Relaxed structures: Fm-3m KH(100) on I-4 Cu2ZnSnS4(100)

4 cells of KH(100) on 1 of Cu2ZnSnS4(100), with [001] along [010]; the film is strained by −4.0% and −4.2% in the plane and +0.6% along its normal. The learned potential PET-MAD placed the film on the substrate, for up to three pairs of terminations. DFT then relaxed up to 6 Å on each side of the interface, with the rest of the substrate held and the rest of the film rigid, and the same atoms of each slab alone.

The interface (18 Cu, 28 H, 28 K, 36 S, 9 Sn and 9 Zn atoms), relaxed in r2SCAN+rVV10:
128
Lattice="5.3958 0 0 0 10.7689 0 0 0 57.6" pbc="T T F"
S 1.843 4.797 6.762
S 3.369 6.274 6.866
Sn 2.123 8.341 7.976
Zn 5.387 5.524 8.152
Cu 2.264 3.329 8.351
Cu 0.347 10.395 8.741
S 1.499 1.409 9.284
S 4.068 4.079 9.437
S 4.008 9.297 9.449
S 1.252 6.74 9.66
Zn 2.773 10.751 10.748
Sn 0.036 2.68 10.839
Cu 2.706 5.37 10.755
Cu 5.345 8.118 10.902
S 4.066 6.667 12.107
S 1.294 9.521 12.117
S 4.011 1.289 12.233
S 1.458 4.083 12.215
Cu 0 0 13.512
Cu 2.698 2.692 13.512
Zn 0 5.385 13.512
Sn 2.698 8.077 13.512
S 1.393 1.3 14.783
S 3.968 4.085 14.817
S 1.305 6.684 14.94
S 4.125 9.469 14.905
Zn 2.698 0 16.21
Sn 0 2.692 16.21
Cu 2.698 5.385 16.21
Cu 0 8.077 16.21
S 4.091 6.684 17.48
S 1.27 9.469 17.515
S 4.003 1.3 17.637
S 1.428 4.085 17.603
Cu 0 0 18.908
Cu 2.698 2.692 18.908
Zn 0 5.385 18.908
Sn 2.698 8.077 18.908
S 1.393 1.3 20.178
S 3.968 4.085 20.213
S 1.305 6.684 20.335
S 4.125 9.469 20.301
Zn 2.698 0 21.606
Sn 0 2.692 21.606
Cu 2.698 5.385 21.606
Cu 0 8.077 21.606
S 4.091 6.684 22.876
S 1.27 9.469 22.911
S 4.003 1.3 23.033
S 1.428 4.085 22.998
Cu 0 0 24.304
Cu 2.698 2.692 24.304
Zn 0 5.385 24.304
Sn 2.698 8.077 24.304
S 1.364 1.327 25.559
S 3.985 4.06 25.616
S 1.315 6.677 25.726
S 4.112 9.481 25.694
Zn 2.608 0 26.995
Cu 2.726 5.39 27.017
Cu 5.362 8.04 27.015
Sn 0.017 2.694 27.071
S 4.108 6.655 28.273
S 1.296 9.39 28.265
S 1.448 4.142 28.411
S 3.906 1.32 28.476
Cu 4.828 10.181 29.118
Cu 3.141 3.265 29.499
Zn 0.082 5.553 29.845
Sn 3.05 8.361 29.812
S 4.428 3.922 31.092
S 1.492 6.945 31.07
K 4.138 1.163 32.872
K 1.495 3.917 33.039
H 1.428 1.143 33.437
K 4.066 6.457 33.365
K 1.354 9.099 33.531
H 4.05 9.213 33.629
H 4.094 3.736 33.934
H 1.344 6.385 34.106
K 1.421 1.186 36.271
H 1.396 9.246 36.519
K 4.093 9.236 36.461
H 4.118 1.141 36.623
K 4.12 3.837 36.571
K 1.399 6.506 36.649
H 1.423 3.809 36.704
H 4.095 6.545 36.656
H 1.412 1.163 39.429
K 4.11 1.163 39.429
K 1.412 3.855 39.429
H 4.11 3.855 39.429
H 1.412 6.547 39.429
K 4.11 6.547 39.429
K 1.412 9.24 39.429
H 4.11 9.24 39.429
K 1.412 1.163 42.259
H 4.11 1.163 42.259
H 1.412 3.855 42.259
K 4.11 3.855 42.259
K 1.412 6.547 42.259
H 4.11 6.547 42.259
H 1.412 9.24 42.259
K 4.11 9.24 42.259
H 1.412 1.163 45.088
K 4.11 1.163 45.088
K 1.412 3.855 45.088
H 4.11 3.855 45.088
H 1.412 6.547 45.088
K 4.11 6.547 45.088
K 1.412 9.24 45.088
H 4.11 9.24 45.088
K 1.414 1.167 47.902
H 4.11 1.168 47.904
H 1.412 3.86 47.904
K 4.112 3.859 47.902
K 1.414 6.551 47.902
H 4.11 6.553 47.904
H 1.412 9.245 47.904
K 4.112 9.243 47.902
H 1.398 1.158 50.691
H 4.096 3.851 50.691
H 1.398 6.543 50.691
H 4.096 9.235 50.691
K 4.103 1.161 50.752
K 1.405 3.854 50.752
K 4.103 6.546 50.752
K 1.405 9.238 50.752

The strained slab of Fm-3m KH(100) alone (28 H and 28 K atoms), relaxed in r2SCAN+rVV10:
56
Lattice="5.3958 0 0 0 10.7689 0 0 0 30.24" pbc="T T F"
K 4.114 1.136 6.626
K 1.416 3.829 6.626
K 4.114 6.521 6.626
K 1.416 9.213 6.626
H 1.411 1.133 6.687
H 4.109 3.826 6.687
H 1.411 6.518 6.687
H 4.109 9.21 6.687
K 1.417 1.137 9.468
H 4.111 1.136 9.47
H 1.413 3.828 9.47
K 4.115 3.829 9.468
K 1.417 6.521 9.468
H 4.111 6.521 9.47
H 1.413 9.213 9.47
K 4.115 9.213 9.468
H 1.419 1.137 12.291
K 4.116 1.137 12.291
K 1.419 3.829 12.291
H 4.116 3.829 12.291
H 1.419 6.521 12.291
K 4.116 6.521 12.291
K 1.419 9.213 12.291
H 4.116 9.213 12.291
K 1.419 1.137 15.121
H 4.116 1.137 15.121
H 1.419 3.829 15.121
K 4.116 3.829 15.121
K 1.419 6.521 15.121
H 4.116 6.521 15.121
H 1.419 9.213 15.121
K 4.116 9.213 15.121
H 1.419 1.137 17.95
K 4.116 1.137 17.95
K 1.419 3.829 17.95
H 4.116 3.829 17.95
H 1.419 6.521 17.95
K 4.116 6.521 17.95
K 1.419 9.213 17.95
H 4.116 9.213 17.95
K 1.421 1.14 20.764
H 4.117 1.142 20.765
H 1.419 3.834 20.765
K 4.119 3.833 20.764
K 1.421 6.525 20.764
H 4.117 6.526 20.765
H 1.419 9.219 20.765
K 4.119 9.217 20.764
H 1.405 1.132 23.553
K 4.11 1.135 23.614
K 1.412 3.828 23.614
H 4.103 3.825 23.553
H 1.405 6.517 23.553
K 4.11 6.52 23.614
K 1.412 9.212 23.614
H 4.103 9.209 23.553

The interface (18 Cu, 28 H, 28 K, 36 S, 9 Sn and 9 Zn atoms), relaxed in r2SCAN+rVV10:
128
Lattice="5.3958 0 0 0 10.7689 0 0 0 57.6" pbc="T T F"
S 3.938 6.584 6.619
S 1.429 9.623 6.554
Sn 2.661 8.156 7.867
Zn 5.148 5.97 8.318
Cu 0.255 10.191 8.26
Cu 2.686 2.675 9.086
S 1.24 1.166 9.412
S 4.138 4.163 9.464
S 4.058 9.38 9.542
S 1.423 6.748 9.562
Cu 2.729 5.372 10.839
Cu 0.019 8.05 10.823
Zn 2.709 10.719 10.836
Sn 0.029 2.676 10.927
S 4.102 6.687 12.139
S 1.262 9.462 12.177
S 3.975 1.28 12.301
S 1.463 4.11 12.273
Cu 0 0 13.565
Cu 2.698 2.692 13.565
Zn 0 5.385 13.565
Sn 2.698 8.077 13.565
S 1.393 1.3 14.835
S 3.968 4.085 14.87
S 1.305 6.684 14.992
S 4.125 9.469 14.958
Zn 2.698 0 16.263
Sn 0 2.692 16.263
Cu 2.698 5.385 16.263
Cu 0 8.077 16.263
S 4.091 6.684 17.533
S 1.27 9.469 17.568
S 4.003 1.3 17.69
S 1.428 4.085 17.656
Cu 0 0 18.961
Cu 2.698 2.692 18.961
Zn 0 5.385 18.961
Sn 2.698 8.077 18.961
S 1.393 1.3 20.231
S 3.968 4.085 20.266
S 1.305 6.684 20.388
S 4.125 9.469 20.354
Zn 2.698 0 21.659
Sn 0 2.692 21.659
Cu 2.698 5.385 21.659
Cu 0 8.077 21.659
S 4.091 6.684 22.929
S 1.27 9.469 22.964
S 4.003 1.3 23.086
S 1.428 4.085 23.051
Cu 0 0 24.357
Cu 2.698 2.692 24.357
Zn 0 5.385 24.357
Sn 2.698 8.077 24.357
S 1.44 1.265 25.621
S 3.922 4.12 25.648
S 1.287 6.69 25.789
S 4.15 9.454 25.753
Sn 5.358 2.661 26.973
Cu 2.645 5.358 27.081
Cu 5.376 8.051 27.12
Zn 2.712 10.719 27.085
S 3.969 6.737 28.357
S 1.363 9.377 28.378
S 4.148 1.175 28.541
S 1.253 4.146 28.469
Cu 2.712 2.683 28.906
Zn 0.256 5.946 29.571
Cu 5.175 10.228 29.619
Sn 2.771 8.171 30.053
S 1.415 6.63 31.294
S 4.073 9.614 31.38
K 5.282 2.547 33.917
H 2.584 2.559 33.996
H 5.279 5.227 34.039
K 2.587 5.263 34.028
K 5.288 7.951 33.956
K 2.575 10.614 34.047
H 5.285 10.657 34.134
H 2.592 7.937 34.235
K 2.596 2.552 36.859
H 5.294 2.559 36.861
H 2.597 5.235 36.903
K 5.294 5.253 36.876
K 2.598 7.939 36.934
H 5.296 7.936 36.927
H 2.595 10.642 36.923
K 5.292 10.626 36.909
H 2.602 2.555 39.75
K 5.299 2.555 39.75
K 2.602 5.247 39.75
H 5.299 5.247 39.75
H 2.602 7.939 39.75
K 5.299 7.939 39.75
K 2.602 10.632 39.75
H 5.299 10.632 39.75
K 2.602 2.555 42.58
H 5.299 2.555 42.58
H 2.602 5.247 42.58
K 5.299 5.247 42.58
K 2.602 7.939 42.58
H 5.299 7.939 42.58
H 2.602 10.632 42.58
K 5.299 10.632 42.58
H 2.602 2.555 45.41
K 5.299 2.555 45.41
K 2.602 5.247 45.41
H 5.299 5.247 45.41
H 2.602 7.939 45.41
K 5.299 7.939 45.41
K 2.602 10.632 45.41
H 5.299 10.632 45.41
K 2.604 2.559 48.224
H 5.3 2.56 48.225
H 2.602 5.252 48.225
K 5.302 5.251 48.224
K 2.604 7.943 48.224
H 5.3 7.945 48.225
H 2.602 10.637 48.225
K 5.302 10.635 48.224
H 2.588 2.55 51.012
H 5.286 5.243 51.012
H 2.588 7.935 51.012
H 5.286 10.627 51.012
K 5.293 2.554 51.073
K 2.595 5.246 51.073
K 5.293 7.938 51.073
K 2.595 10.63 51.073
